Relaxed structures: amorphous SiO2/HfO2 with an oxide layer of 50% B and 50% Be

Each slab has the added oxide between SiO2 below and HfO2 above. Learned potentials melted, quenched and relaxed it. DFT then relaxed only its middle, for up to 12 steps.

A slab (B4Be4Hf24O106Si24), relaxed in r2SCAN:
162
Lattice="10.5 0 0 0 10.5 0 0 0 28" pbc="T T F"
O 5.676 0.878 5.043
O 5.989 3.707 5.175
O 4.788 8.552 5.259
O 7.83 5.786 5.45
O 5.156 6.067 5.805
Si 5.959 2.256 5.925
O -0.001 6.681 5.898
O 2.629 6.923 5.937
Si 5.198 10.013 5.862
Si 6.423 5.077 5.951
Si 4.192 7.309 6.165
O 2.158 2.069 6.319
O 1.403 4.589 6.314
Si 8.938 6.659 6.305
O 8.448 8.192 6.298
O 8.978 0.225 6.533
O 7.445 2.252 6.548
O 3.774 10.405 6.531
Si 1.363 6.176 6.637
O 10.113 2.678 6.841
O 6.44 9.789 6.883
O 4.737 2.256 7.025
Si 1.163 3.161 7.001
Si 3.377 1.341 7.115
Si 8.837 1.728 7.145
Si 8.029 9.513 7.091
O 6.666 4.734 7.545
O 8.926 6.031 7.816
O 4.245 7.67 7.762
O 1.363 6.406 8.265
O 6.693 7.176 8.386
Si 7.486 5.762 8.499
O 2.813 1.052 8.612
O 1.645 3.34 8.556
O 8.263 9.516 8.701
O 8.643 1.626 8.753
Si 5.213 7.354 9.003
Si 8.134 0.358 9.57
Si 2.268 2.244 9.588
O 6.546 0.501 9.78
O 7.622 5.143 9.935
Si 1.13 6.376 9.899
O 5.126 8.733 9.923
O 4.69 6.138 9.956
O 2.2 7.493 10.422
O 3.517 2.776 10.509
O 1.455 4.963 10.539
O 1.134 1.815 10.66
O 10.19 6.767 10.666
Si 5.716 10.001 10.736
Be 6.63 4.445 10.756
O 6.093 3.075 10.937
O 8.897 0.093 10.96
O 4.715 0.608 11.405
Si 4.81 2.257 11.402
B 2.795 8.147 11.441
Be 2.235 4.439 11.642
Si 4.518 6.145 11.588
O 2.296 9.376 11.781
O 6.728 9.386 11.867
O 6.085 5.753 11.953
O 3.899 7.575 12.083
O 3.577 4.993 12.201
Si 9.595 6.865 12.176
Si 8.287 9.725 12.189
Si 0.977 2.045 12.26
O 9.121 8.384 12.438
O 9.908 2.27 12.62
O 8.341 5.93 12.641
O 1.909 3.328 12.725
O 4.64 2.679 13.002
B 7.059 5.63 13.003
B 2.234 10.069 12.954
O 1.575 0.76 13.051
Be 3.438 3.72 13.315
O 0.278 6.557 13.295
O 8.414 0.157 13.484
Si 8.919 1.671 13.783
O 7.607 2.531 14.132
O 6.637 5.089 14.142
O 2.74 9.529 14.093
Hf 5.839 3.285 14.683
O 3.882 4.151 14.761
Si 0.698 6.441 14.847
O 9.933 1.499 15.027
O 2.341 6.446 15.035
O 0.087 5.197 15.658
O 0.532 7.886 15.667
Hf 2.691 8.473 15.693
O 5.237 1.699 15.805
O 4.473 7.316 15.989
Hf 3.788 5.41 16.242
Hf 0.485 1.234 16.566
O 2.135 2.303 16.716
O 5.65 4.428 16.717
O 4.3 9.746 16.68
O 1.475 9.941 16.813
Si 5.054 0.642 16.952
O 8.53 8.115 17.214
O 9.88 2.799 17.546
O 2.337 4.685 17.504
Hf 0.326 4.741 17.58
Hf 10.472 8.404 17.616
O 6.494 0.424 17.734
O 9.586 0.139 17.848
O 2.687 8.063 17.771
Hf 4.775 7.928 17.922
O 10.47 6.512 18.216
O 4.208 1.259 18.306
O 4.347 6.066 18.348
B 7.728 8.042 18.286
O 6.728 7.058 18.367
Be 8.045 10.468 18.411
Hf 2.674 2.869 18.519
Hf 6.036 5.042 18.595
Hf 2.529 9.927 18.741
O 1.385 1.2 18.888
O 7.331 3.615 19.218
O 7.794 9.06 19.218
Hf 6.156 1.825 19.318
Hf 9.934 1.774 19.268
O 4.617 3.533 19.309
O 0.854 3.596 19.376
O 0.856 9.08 19.363
O 4.35 9.221 19.392
O 8.002 1.205 19.46
O 2.612 0.038 20.998
O 6.111 0.042 20.999
O 9.604 0.043 21
O 2.613 5.288 20.998
O 6.11 5.291 20.997
O 9.604 5.292 20.998
O 2.616 2.762 21.19
O 6.117 2.765 21.195
O 9.616 2.766 21.195
O 2.617 8.013 21.191
O 6.117 8.015 21.196
O 9.615 8.017 21.195
Hf 0.866 3.879 21.482
Hf 4.366 3.88 21.482
Hf 7.865 3.882 21.485
Hf 0.867 9.129 21.483
Hf 4.367 9.129 21.483
Hf 7.865 9.132 21.487
Hf 2.616 1.293 22.582
Hf 6.116 1.294 22.585
Hf 9.615 1.296 22.584
Hf 2.617 6.542 22.581
Hf 6.117 6.542 22.584
Hf 9.615 6.545 22.583
O 0.863 0 22.952
O 4.367 -0.001 22.955
O 7.861 0.003 22.959
O 0.869 2.441 23.009
O 4.364 2.441 23.009
O 7.867 2.444 23.011
O 0.863 5.25 22.95
O 4.366 5.248 22.954
O 7.861 5.252 22.957
O 0.869 7.69 23.008
O 4.366 7.691 23.009
O 7.867 7.693 23.011

A slab (B4Be4Hf24O106Si24), relaxed in r2SCAN:
162
Lattice="10.5 0 0 0 10.5 0 0 0 28" pbc="T T F"
O 1.223 1.496 5.338
O 0.797 4.043 5.331
O 8.543 4.627 5.307
O 10.306 6.548 5.329
O 3.434 2.932 5.622
O 5.775 4.204 5.568
O 0.224 9.252 5.667
Si 10.056 5 5.811
Si 1.808 2.898 5.947
Si 1.114 0.074 6.119
Si 7.151 4.893 6.131
O 6.842 6.506 6.163
O 2.092 7.518 6.159
Si 0.482 7.724 6.211
O 2.669 10.062 6.172
Si 4.738 3.371 6.525
O 4.549 8.046 6.469
Si 3.081 8.616 6.807
Si 5.918 7.465 7.1
O 5.706 2.26 7.295
O 10.038 4.964 7.442
O 0.391 0.531 7.487
O 1.788 3.089 7.584
O 7.397 4.171 7.577
O 6.677 8.809 7.582
O 8.363 1.619 7.672
O 4.088 4.281 7.721
O 0.072 7.45 7.786
Si 7.131 2.637 8.062
Si 9.507 0.617 8.295
O 1.87 5.605 8.446
O 5.611 6.534 8.392
O 2.691 8.867 8.372
O 8.942 9.605 8.399
Si 2.647 4.184 8.457
Si 0.286 5.98 8.467
Si 7.537 9.067 8.927
O 7.022 2.696 9.653
O 9.692 1.223 9.794
O 7.429 7.717 9.823
Si 5.92 7.061 9.89
Si 3.194 8.549 9.915
O 6.807 10.197 9.859
O 2.708 3.81 10.005
O 10.246 5.882 9.989
O 4.753 8.133 10.072
O 2.229 7.505 10.611
O 3.241 9.913 10.803
O 4.785 2.59 10.951
Si 6.379 2.626 11.111
O 5.951 6.008 11.104
Si 3.249 2.906 11.194
O 0.668 10.139 11.164
Si 9.858 0.557 11.256
O 2.281 1.673 11.42
Si 7.095 10.305 11.455
Si 10.037 5.743 11.586
O 8.674 10.027 11.648
Si 2.117 0.089 11.709
O 6.807 1.312 11.916
O 8.489 5.98 11.918
Be 1.986 6.892 11.921
O 6.946 3.821 12.021
O 0.015 4.258 12.079
Si 7 5.432 12.195
O 9.93 1.715 12.391
O 6.254 9.325 12.399
O 0.49 6.76 12.472
O 3.133 3.701 12.605
O 3.057 6.139 12.795
Si 10.2 3.108 13.18
B 3.042 4.879 13.259
O 2.062 10.313 13.287
O 6.651 5.665 13.754
Si 5.52 9.332 13.839
O 4.469 8.136 13.854
Be 0.299 7.319 14.024
O 4.81 0.278 14.135
O 1.014 2.741 14.121
O 9.02 3.557 14.17
Be 2.547 3.127 14.471
O 2.941 4.698 14.613
O 9.425 7.527 14.614
O 9.845 10.391 14.731
Hf 1.101 0.701 14.755
O 1.639 7.556 14.794
Hf 3.4 6.883 14.893
O 3.187 1.819 14.953
O 6.618 9.067 15.019
Hf 7.419 4.378 15.055
B 4.213 0.937 15.181
O 5.83 3.393 15.45
Hf 8.696 9.012 15.558
O 1.85 10.273 16.322
O 4.58 0.593 16.487
O 4.05 5.911 16.649
O 3.998 8.429 16.574
O 0.16 1.593 16.736
O 7.087 5.34 16.739
O 7.503 0.161 16.803
Be 2.655 9.109 16.778
B 9.941 2.767 16.918
O 0.203 3.883 16.979
O 0.337 6.669 17.049
O 8.595 2.79 17.122
Hf 5.941 9.376 17.107
Hf 5.121 4.181 17.157
O 7.679 8.105 17.179
O 10.25 8.948 17.19
B 0.651 7.926 17.356
O 3.465 3.151 17.543
O 1.909 8.252 17.897
Hf 0.554 0.153 18.039
Hf 4.088 1.521 18.337
Hf 7.542 1.45 18.261
O 5.893 2.684 18.295
Hf 0.437 5.242 18.312
Hf 7.287 6.574 18.335
Hf 3.836 6.987 18.328
O 5.611 7.956 18.53
O 5.75 0.179 18.778
O 2.366 0.434 18.842
O 5.514 5.493 18.812
O 9.247 0.449 18.881
O 2.326 5.606 18.877
O 9.052 5.578 18.884
O 0.455 1.57 20.489
O 3.962 1.567 20.484
O 7.467 1.567 20.484
O 0.465 6.822 20.498
O 3.971 6.822 20.49
O 7.465 6.82 20.493
O 0.462 4.296 20.687
O 3.965 4.293 20.675
O 7.465 4.292 20.684
O 0.46 9.542 20.69
O 3.961 9.542 20.683
O 7.465 9.539 20.686
Hf 2.211 0.159 20.973
Hf 5.714 0.155 20.967
Hf 9.211 0.159 20.974
Hf 2.216 5.412 20.974
Hf 5.715 5.411 20.972
Hf 9.213 5.412 20.98
Hf 0.461 2.824 22.074
Hf 3.963 2.824 22.066
Hf 7.462 2.819 22.07
Hf 0.462 8.075 22.083
Hf 3.964 8.073 22.077
Hf 7.463 8.072 22.08
O 2.211 1.532 22.441
O 5.714 1.528 22.436
O 9.209 1.529 22.447
O 2.221 6.78 22.448
O 5.714 6.778 22.45
O 2.216 3.972 22.496
O 5.71 3.97 22.497
O 9.211 3.971 22.504
O 9.212 6.779 22.455
O 2.212 9.223 22.504
O 5.712 9.221 22.5
O 9.211 9.223 22.508

A slab (B4Be4Hf24O106Si24), relaxed in r2SCAN:
162
Lattice="10.5 0 0 0 10.5 0 0 0 28" pbc="T T F"
O 5.078 5.465 5.235
O 4.267 8.167 5.182
O 4.216 2.88 5.31
O 3.462 0.288 5.425
O 9.48 2.924 5.622
O 1.594 2.156 5.704
O 6.843 3.628 5.674
O 1.657 8.867 5.821
Si 5.261 3.991 5.935
Si 5.203 6.975 5.861
Si 3.259 9.254 5.932
Si 3.172 1.799 5.981
O 6.788 7.422 5.963
O 10.28 0.239 6.057
O 8.656 5.58 6.144
Si 8.335 3.964 6.249
O 9.494 8.159 6.193
Si 0.085 1.847 6.253
Si 0.212 9.227 6.544
Si 8.275 7.118 6.625
O 4.516 6.729 7.301
O 4.916 3.97 7.547
O 3.715 9.208 7.502
O 3.427 1.845 7.592
O 8.313 3.641 7.829
O 0.013 2.103 7.855
O 8.092 7.309 8.245
O 0.502 9.185 8.163
Si 3.869 7.798 8.3
Si 4.4 2.756 8.521
Si 9.313 2.744 8.723
O 2.362 7.375 8.728
O 5.733 1.923 8.916
O 10.351 6.741 9.082
Si 0.925 7.945 9.202
O 8.329 1.617 9.412
O 4.892 7.831 9.52
Si 8.784 6.744 9.554
O 3.612 3.398 9.728
O 8.123 5.342 9.877
O 9.849 3.685 10.004
Si 6.877 1.951 10.087
O 1.016 8.249 10.815
O 7.055 3.366 10.886
O 8.565 7.665 10.888
Be 0.664 4.25 10.963
Si 8.46 4.251 11.094
Si 4.652 8.093 11.06
Si 3.155 3.028 11.242
O 6.552 0.891 11.31
O 3.535 9.206 11.304
Be 3.367 0.117 11.4
O 1.605 3.202 11.399
O 3.572 1.501 11.543
O 0.808 5.681 11.476
O 6.05 8.594 11.667
O 4.277 6.728 11.91
Si 0.935 7.154 12.063
O 9.201 3.116 12.216
O 4.077 4.008 12.17
O 8.469 5.429 12.277
Si 8.641 7.031 12.394
B 9.219 1.907 12.736
O 10.316 1.07 12.814
Si 6.583 0.986 12.926
O 10.098 7.479 12.964
O 2.154 7.423 13.172
Si 6.234 8.558 13.261
O 8.082 1.412 13.437
Si 3.692 7.032 13.401
O 7.535 7.621 13.473
O 5.575 2.022 13.608
Hf 5.195 3.91 13.704
O 6.402 10.088 13.731
B 0.079 0.387 13.966
O 4.814 8.103 13.982
O 7.034 4.473 14.255
O 1.4 0.406 14.452
O 1.692 5.022 14.642
O 3.93 5.838 14.565
B 0.595 4.242 14.733
O 9.84 4.824 14.678
O 0.807 2.895 14.898
O 9.621 10.485 14.853
O 3.729 3.542 15.071
Si 8.352 4.218 15.14
Be 8.453 1.208 15.195
B 2.965 4.814 15.197
Si 1.372 1.573 15.573
O 8.538 2.708 15.6
O 7.989 0.484 16.545
O 2.723 1.539 16.521
O 8.14 5.153 16.524
O 5.36 1.13 16.747
O 2.93 5.029 16.673
O 0.472 8.113 16.671
O 0.325 1.198 16.798
O 5.505 4.674 16.807
O 8.501 8.096 16.783
O 3.268 8.203 16.784
O 5.76 8.155 16.756
Hf 9.712 9.795 16.926
Hf 4.456 2.917 17.017
Hf 9.792 6.443 17.093
Hf 4.546 6.486 17.115
Hf 4.626 9.786 17.121
O 0.072 4.507 17.23
Be 9.993 3.239 17.966
Hf 7.124 1.126 18.207
Hf 7.092 4.655 18.234
Hf 1.859 8.192 18.223
Hf 7.19 8.152 18.28
Hf 1.742 1.161 18.389
O 6.059 2.882 18.408
Hf 1.772 4.688 18.36
O 6.036 6.419 18.54
O 0.73 9.899 18.463
O 8.601 2.976 18.615
O 0.781 6.481 18.551
O 6.013 9.899 18.564
O 3.298 10.062 18.644
O 3.3 2.988 18.657
O 3.33 6.432 18.742
O 8.586 6.398 18.735
O 8.575 9.927 18.727
O 0.765 2.864 18.798
O 2.181 1.189 20.39
O 7.431 1.186 20.391
O 2.181 4.687 20.392
O 7.429 4.689 20.392
O 2.181 8.188 20.39
O 7.431 8.184 20.39
O 4.709 1.189 20.591
O 9.961 1.185 20.59
O 4.709 4.691 20.591
O 9.959 4.683 20.591
O 4.71 8.189 20.589
O 9.96 8.186 20.588
Hf 3.598 2.939 20.875
Hf 8.848 2.934 20.876
Hf 3.598 6.44 20.876
Hf 8.849 6.435 20.875
Hf 3.598 9.938 20.875
Hf 8.849 9.937 20.875
Hf 0.937 1.184 21.978
Hf 6.184 1.187 21.978
Hf 0.935 4.683 21.978
Hf 6.184 4.688 21.979
Hf 0.934 8.184 21.977
Hf 6.186 8.187 21.977
O 2.232 2.936 22.348
O 7.479 2.936 22.347
O 2.232 6.438 22.349
O 7.483 6.439 22.35
O 2.232 9.936 22.348
O 7.481 9.939 22.347
O 5.038 2.94 22.404
O 10.291 2.933 22.403
O 5.041 6.441 22.402
O 10.292 6.435 22.4
O 5.04 9.937 22.402
O 10.291 9.934 22.402

A slab (B4Be4Hf24O106Si24), relaxed in r2SCAN:
162
Lattice="10.5 0 0 0 10.5 0 0 0 28" pbc="T T F"
O 6.141 0.869 5.153
O 5.346 5.989 5.331
O 4.824 8.987 5.274
O 8.602 1.873 5.44
O 6.362 3.542 5.379
O 3.577 0.885 5.773
Si 7.016 2.098 5.779
Si 4.957 0.007 5.881
O 0.947 1.643 5.914
O 10.083 3.88 5.902
Si 5.143 7.518 5.941
O 1.465 5.712 6.007
O 9.335 6.486 5.964
Si 9.977 2.309 6.248
Si 5.979 4.816 6.309
O 6.708 7.78 6.421
Si 10.425 5.354 6.459
Si 2.174 0.802 6.594
O 1.809 9.721 6.565
Si 7.979 6.825 6.839
O 3.753 7.246 6.804
O 7.331 5.355 7.028
Si 2.366 6.455 7.158
O 6.782 2.084 7.392
O 5.356 10.391 7.478
O 5.014 4.557 7.59
O 1.222 7.476 7.703
O 9.706 1.882 7.795
Si 1.21 9.049 7.913
O 10.347 5.186 8.074
Si 6.513 0.741 8.249
O 2.41 1.189 8.19
O 8.545 7.534 8.159
O 10.334 9.829 8.188
O 2.702 5.34 8.285
O 7.905 10.429 8.268
Si 9.359 0.531 8.629
Si 4.13 4.897 8.906
O 2.11 9.425 9.271
Si 2.295 0.5 9.621
Si 10.07 5.037 9.641
O 6.178 1.28 9.731
Si 8.387 7.33 9.759
O 3.843 3.557 9.862
O 4.901 5.858 9.948
O 10.042 3.487 10.04
O 8.638 5.731 10.023
O 9.206 1.018 10.178
O 6.91 7.885 10.153
O 1.115 1.282 10.347
O 0.792 5.792 10.366
O 3.53 0.993 10.531
O 9.499 8.103 10.625
Si 10.292 2.079 10.769
Si 3.69 2.511 11.082
Si 6.108 0.893 11.299
O 5.45 9.898 11.29
Si 6.231 8.503 11.495
Si 4.619 5.963 11.564
O 3.038 6.061 11.727
Si 1.443 6.145 11.799
O 5.149 2.194 11.928
O 5.257 7.358 12.077
O 7.421 0.912 12.187
O 2.615 2.965 12.197
O 1.042 7.651 12.209
Si 10.012 8.233 12.204
O 10.493 2.46 12.326
Be 8.347 10.2 12.39
O 5.208 4.777 12.503
O 7.464 8.827 12.495
O 9.79 9.789 12.552
O 0.957 4.955 12.789
Be 5.533 3.349 13.023
Si 1.195 3.371 12.955
O 9.269 7.208 13.244
Hf 7.67 7.687 14.288
O 5.814 8.903 14.325
Be 5.405 5.024 14.367
O 1.204 3.108 14.526
O 5.824 3.469 14.517
O 6.331 6.29 14.587
O 2.823 8.194 14.846
O 0.856 9.508 14.859
O 10.198 1.148 15.133
O 4.067 5.446 15.095
B 0.766 0.254 15.232
Hf 4.586 7.457 15.31
B 1.616 8.447 15.402
B 0.676 2.287 15.491
O 7.446 1.373 15.624
O 1.783 1.099 15.738
Hf 6.449 10.11 15.742
O 8.08 8.829 15.848
O 4.954 0.813 16.331
Hf 5.953 2.694 16.464
O 1.033 7.828 16.451
O 3.833 2.971 16.609
O 0.155 2.84 16.667
O 5.607 8.61 16.83
Hf 8.978 1.479 17.011
Hf 3.741 4.943 17.069
O 3.912 6.929 17.124
Hf 3.108 1.198 17.253
O 7.859 3.203 17.277
O 7.64 6.45 17.347
O 5.636 4.442 17.61
O 2.929 9.817 17.727
O 7.553 0.056 17.838
O 0.079 10.439 17.893
O 2.056 4.801 18.04
Hf 7.413 8.249 18.189
Hf 0.644 8.519 18.271
Hf 0.489 3.79 18.498
Hf 7.533 4.878 18.458
Hf 4.162 8.437 18.477
B 6.366 0.427 18.571
O 5.92 1.715 18.651
O 9.477 4.938 18.732
O 1.882 1.864 18.794
O 9.346 7.849 18.818
O 9.676 2 18.924
Be 0.472 1.01 18.972
O 5.866 7.21 19.009
O 2.296 7.608 19
O 5.717 9.838 18.999
O 0.561 3.414 20.544
O 4.055 3.416 20.542
O 7.563 3.413 20.541
O 0.56 8.663 20.539
O 4.055 8.665 20.539
O 7.563 8.664 20.537
O 0.564 0.887 20.734
O 4.063 0.891 20.733
O 7.564 0.888 20.735
O 0.566 6.136 20.735
O 4.063 6.139 20.734
O 7.565 6.137 20.729
Hf 2.313 2.008 21.027
Hf 5.814 2.006 21.025
Hf 9.315 2.005 21.027
Hf 2.313 7.256 21.026
Hf 5.815 7.255 21.02
Hf 9.316 7.254 21.022
Hf 0.564 4.67 22.128
Hf 4.063 4.673 22.125
Hf 7.565 4.671 22.122
Hf 0.563 9.918 22.124
Hf 4.062 9.922 22.123
Hf 7.564 9.918 22.122
O 2.312 3.38 22.499
O 5.812 3.381 22.493
O 9.314 3.378 22.497
O 5.816 5.821 22.549
O 2.311 8.63 22.495
O 5.813 8.629 22.488
O 9.313 8.627 22.491
O 2.314 0.571 22.553
O 5.813 0.57 22.552
O 9.314 0.568 22.554
O 2.316 5.822 22.555
O 9.312 5.821 22.551

A slab (B4Be4Hf24O106Si24), relaxed in r2SCAN:
162
Lattice="10.5 0 0 0 10.5 0 0 0 28" pbc="T T F"
O 1.266 4.502 5.194
O 0.423 7.21 5.303
O 9.204 5.132 5.371
O 2.024 1.841 5.52
O 6.231 4.824 5.559
O 7.524 7.031 5.628
O 1.295 9.807 5.588
O 9.134 9.117 5.743
O 6.347 9.361 5.709
Si 0.225 5.643 5.759
O 3.734 3.728 5.903
Si 2.143 3.384 6.023
Si 7.704 5.474 5.966
Si 0.193 8.676 6.028
O 3.873 10.435 6.112
Si 7.675 8.526 6.19
Si 2.305 0.413 6.253
Si 4.957 4.532 6.588
Si 5.14 9.681 6.785
O 4.251 5.845 7.226
O 0.579 5.734 7.353
O 7.866 5.01 7.514
O 4.654 8.32 7.524
O 1.551 3.405 7.565
O 0.396 8.59 7.619
O 2.048 0.667 7.837
O 5.615 3.677 7.805
O 7.579 8.41 7.815
O 5.914 10.472 7.986
O 7.849 2.363 8.254
Si 7.139 3.821 8.334
Si 4.088 7.032 8.314
Si 1.022 4.642 8.477
O 2.556 7.418 8.664
Si 7.001 9.549 8.809
Si 1.189 8.236 8.967
O 8.293 10.461 9.152
Si 2.042 0.597 9.454
O 10.231 4.627 9.474
O 2.232 4.992 9.499
Si 8.038 1.477 9.607
O 4.931 6.672 9.634
O 1.591 9.562 9.797
O 7.126 4.283 9.862
O 0.175 7.276 9.872
O 0.99 1.661 10.034
O 3.451 0.975 10.186
O 6.359 9.022 10.179
O 6.68 1.577 10.497
Si 10.189 5.877 10.54
O 9.113 1.932 10.681
Si 2.323 4.985 11.129
O 8.729 5.805 11.238
Si 7.387 4.871 11.32
Si 4.848 6.558 11.252
Si 0.049 1.676 11.373
O 3.374 6.08 11.637
Si 3.953 1.196 11.725
O 2.747 3.579 11.656
O 0.825 5.526 11.707
Si 5.867 9.21 11.71
O 6.085 5.674 11.778
Si 6.61 2.144 12.021
O 4.836 10.386 12.032
O 5.004 7.918 12.061
O 5.011 2.376 12.166
O 0.289 0.4 12.295
O 0.23 3.009 12.281
O 7.393 3.567 12.332
O 7.145 9.331 12.692
O 2.713 1.338 12.788
Be 2.387 2.891 12.942
O 7.292 1.157 13.085
Be 1.458 0.382 13.266
B 7.402 10.382 13.547
Hf 0.074 4.275 13.752
O 8.695 5.345 13.903
O 1.978 3.696 14.213
B 9.104 6.407 14.698
O 1.646 10.356 14.652
O 7.718 10.092 14.839
O 9.593 3.116 14.857
O 10.445 6.386 15.046
O 8.104 7.223 15.147
Hf 7.781 3.852 15.25
O 7.035 2.135 15.504
Be 7.782 8.692 15.464
Be 2.314 3.719 15.692
B 1.622 0.313 15.889
O 0.732 1.254 16.349
O 3.116 2.801 16.601
O 1.658 4.784 16.612
O 6.295 4.753 16.552
Hf 7.386 0.713 16.845
O 8.821 4.769 16.758
O 7.358 8.733 16.926
O 2.567 10.38 16.864
O 5.49 10.382 16.914
Hf 0.684 6.529 17.098
O 9.331 10.351 17.121
Hf 7.329 6.508 17.276
O 2.669 7.252 17.315
O 5.265 7.117 17.392
Hf 4.182 1.314 17.517
O 9.262 7.079 17.496
Si 10.345 1.173 17.723
O 8.879 2.08 17.791
O 6.055 2.204 17.857
B 3.954 6.892 18.036
O 0.565 2.697 18.424
Hf 2.231 3.853 18.38
Hf 5.588 4.029 18.384
O 0.575 8.19 18.42
Hf 9.331 3.936 18.479
Hf 9.03 8.87 18.506
Hf 5.781 8.958 18.493
Hf 2.328 9.097 18.48
O 3.884 5.467 18.63
O 0.462 5.271 18.812
O 0.469 0.203 18.929
O 3.89 2.843 18.941
O 7.41 4.984 18.898
O 7.378 10.389 18.92
O 3.934 0.01 19.004
O 7.333 7.679 19.054
O 3.962 7.951 19.061
O 2.178 4.132 20.573
O 5.681 4.124 20.576
O 9.178 4.127 20.573
O 2.173 9.378 20.573
O 5.679 9.375 20.578
O 9.169 9.378 20.576
O 2.178 1.402 20.774
O 5.678 1.399 20.781
O 9.176 1.403 20.777
O 5.675 6.648 20.766
O 2.176 6.654 20.759
O 9.173 6.652 20.763
Hf 0.425 0.288 21.062
Hf 3.926 0.288 21.069
Hf 7.427 0.285 21.07
Hf 0.424 5.537 21.051
Hf 3.924 5.535 21.056
Hf 7.425 5.533 21.056
Hf 2.178 2.874 22.159
Hf 5.68 2.87 22.163
Hf 9.18 2.873 22.161
Hf 2.174 8.118 22.152
Hf 5.676 8.116 22.157
Hf 9.174 8.117 22.155
O 0.427 4.163 22.524
O 3.925 4.161 22.528
O 7.43 4.161 22.531
O 0.421 9.407 22.527
O 3.921 9.406 22.531
O 7.423 9.405 22.536
O 0.429 1.722 22.59
O 3.927 1.722 22.595
O 7.429 1.72 22.597
O 0.426 6.967 22.578
O 3.922 6.966 22.582
O 7.425 6.964 22.583

A slab (B4Be4Hf24O106Si24), relaxed in r2SCAN:
162
Lattice="10.5 0 0 0 10.5 0 0 0 28" pbc="T T F"
O 4.432 2.27 5.142
O 1.666 3.479 5.259
O 6.175 0.134 5.427
O 9.395 3.806 5.486
O 7.003 2.709 5.56
O 8.606 9.774 5.811
Si 5.783 1.675 5.869
Si 3.135 2.977 5.875
O 7.207 5.324 6.102
O 6.801 7.912 6.084
O 0.163 8.031 6.133
Si 0.353 3.848 6.21
Si 7.929 3.869 6.212
Si 7.053 9.508 6.253
O 0.58 0.2 6.367
O 3.737 4.37 6.44
O 2.503 6.864 6.586
Si 10.016 9.482 6.55
O 0.433 5.36 6.827
O 2.725 1.775 6.88
Si 6.63 6.561 6.989
Si 0.928 6.899 7.04
Si 3.577 5.791 7.186
O 5.041 6.431 7.277
Si 1.262 1.297 7.37
O 0.365 2.667 7.357
O 5.627 1.62 7.503
O 8.175 3.65 7.799
O 6.676 9.743 7.826
O 9.646 9.429 8.118
O 7.392 6.573 8.433
Si 6.426 0.661 8.561
O 2.892 5.455 8.617
O 0.65 7.372 8.595
O 1.536 0.612 8.799
O 7.923 1.244 8.824
Si 8.706 2.609 9.076
Si 10.17 8.508 9.324
O 10.065 1.898 9.771
Si 7.47 7.178 9.924
O 5.68 0.408 9.95
Si 0.618 0.674 10.127
O 8.88 7.902 10.06
O 8.136 3.446 10.321
Si 2.971 5.439 10.254
O 0.223 9.602 10.373
O 6.17 7.962 10.557
O 2.967 3.894 10.758
O 7.528 5.873 10.835
O 4.362 6.131 10.765
O 1.731 6.186 10.982
Si 8.423 4.656 11.296
O 9.99 4.894 11.339
O 1.553 0.957 11.388
Si 5.596 0.972 11.447
O 4.191 1.736 11.566
Si 5.181 7.219 11.635
O 6.71 2.025 11.888
Si 3.466 3.095 12.072
Si 0.565 5.865 12.094
O 4.063 8.078 12.495
O 5.744 10.293 12.604
O 10.312 7.146 12.665
O 7.743 4.49 12.828
O 4.514 4.038 12.887
O 6.151 6.724 12.864
Si 1.843 1.041 12.983
O 8.195 10.029 12.979
O 2.354 2.585 13.122
O 1.204 4.957 13.29
B 6.943 9.954 13.38
O 2.956 0.089 13.675
O 0.421 0.858 13.689
Hf 6.704 2.794 13.665
Si 6.991 5.713 13.767
Si 3.428 7.626 13.924
Be 0.226 7.718 14.01
B 4.461 4.701 14.186
O 3.804 6.035 14.152
O 1.852 7.505 14.179
O 8.136 1.909 14.445
Hf 9.352 0.262 14.574
O 5.922 4.72 14.55
O 5.189 1.972 14.73
O 6.568 9.735 14.678
Hf 4.682 10.465 14.744
O 8.06 6.192 14.786
Hf 1.909 5.359 15.049
O 10.081 8.811 15.05
O 3.69 4.059 15.223
O 4.019 8.431 15.234
O 0.002 6.252 15.424
Be 9.161 5.462 15.522
Be 4.667 2.99 15.821
O 9.829 1.167 16.313
O 1.319 4.218 16.629
O 9.085 4.357 16.633
O 4.666 0.221 16.671
O 2.068 6.704 16.823
Hf 10.459 7.798 16.759
O 5.136 6.286 16.995
O 5.348 3.188 17.189
O 2.189 1.919 17.293
Hf 0.102 2.645 17.277
Hf 3.774 7.683 17.269
O 8.524 7.413 17.376
O 1.122 9.204 17.46
B 7.34 7.663 18.042
O 6.553 8.761 17.983
Be 6.558 2.713 18.062
B 3.111 2.467 18.171
Hf 5.191 4.952 18.404
Hf 8.788 5.208 18.439
Hf 1.656 5.261 18.413
Hf 5.451 10.375 18.425
Hf 1.894 0.126 18.477
O 3.268 3.79 18.506
O 7.096 4.061 18.637
O 3.644 9.231 18.559
O 0.075 6.582 18.701
O 6.744 1.38 18.767
O 10.453 4.026 18.836
O 0.302 1.317 18.884
O 3.677 1.43 18.927
O 3.493 6.37 18.92
O 7.026 6.589 18.892
O 1.799 0.089 20.563
O 5.301 0.093 20.563
O 8.807 0.088 20.563
O 1.798 5.338 20.564
O 5.297 5.341 20.562
O 8.807 5.34 20.563
O 1.799 2.617 20.759
O 5.296 2.62 20.756
O 8.796 2.617 20.761
O 1.795 7.867 20.762
O 5.295 7.868 20.759
O 8.793 7.866 20.761
Hf 0.047 1.504 21.046
Hf 3.547 1.505 21.046
Hf 7.045 1.507 21.047
Hf 0.045 6.754 21.049
Hf 3.545 6.756 21.048
Hf 7.044 6.755 21.049
Hf 1.798 4.09 22.148
Hf 5.296 4.091 22.146
Hf 8.8 4.09 22.148
Hf 1.796 9.341 22.148
Hf 5.296 9.342 22.148
Hf 8.796 9.34 22.148
O 0.048 0.134 22.521
O 3.546 0.136 22.519
O 7.048 0.136 22.517
O 0.049 5.385 22.523
O 3.546 5.386 22.521
O 7.047 5.385 22.518
O 0.048 2.944 22.57
O 3.548 2.945 22.573
O 7.044 2.946 22.572
O 0.044 8.194 22.573
O 3.547 8.196 22.573
O 7.042 8.194 22.576
